Relaxed crystal structures

NaMgH3 (Pnma), relaxed in r2SCAN+rVV10:
{"group": "Pnma", "cell": {"a": 5.399, "b": 7.583, "c": 5.317}, "sites": [["Na", "4c", 0.0322, 0.25, 0.4939], ["Mg", "4a", 0, 0, 0], ["H", "4c", 0.4752, 0.25, 0.5811], ["H", "8d", 0.2067, 0.5423, 0.7054]]}

LiBaH3 (Pm-3m), relaxed in r2SCAN+rVV10:
{"group": "Pm-3m", "cell": {"a": 3.98}, "sites": [["Ba", "1b", 0.5, 0.5, 0.5], ["Li", "1a", 0, 0, 0], ["H", "3d", 0.5, 0, 0]]}

CsMgH3 (R-3m), relaxed in r2SCAN+rVV10:
{"group": "R-3m", "cell": {"a": 6.185, "c": 22.123}, "sites": [["Cs", "3a", 0, 0, 0], ["Cs", "6c", 0, 0, 0.2131], ["Mg", "3b", 0, 0, 0.5], ["Mg", "6c", 0, 0, 0.3788], ["H", "9e", 0.5, 0, 0], ["H", "18h", 0.1961, 0.8039, 0.1075]]}

CsBeH3 (Pnma), relaxed in r2SCAN+rVV10:
{"group": "Pnma", "cell": {"a": 4.717, "b": 5.837, "c": 12.046}, "sites": [["Cs", "4c", 0.2561, 0.25, 0.1125], ["Be", "4c", 0.7113, 0.25, 0.6846], ["H", "4c", 0.901, 0.25, 0.7825], ["H", "8d", 0.7473, 0.0447, 0.6235]]}

CsCaH3 (P63/mmc), relaxed in r2SCAN:
{"group": "P6_3/mmc", "cell": {"a": 6.68, "c": 6.225}, "sites": [["Cs", "2d", "1/3", "2/3", 0.75], ["Ca", "2a", 0, 0, 0], ["H", "6h", 0.1431, 0.2862, 0.25]]}

KCaH3 (Pm-3m), relaxed in r2SCAN+rVV10:
{"group": "Pm-3m", "cell": {"a": 4.434}, "sites": [["K", "1b", 0.5, 0.5, 0.5], ["Ca", "1a", 0, 0, 0], ["H", "3d", 0.5, 0, 0]]}
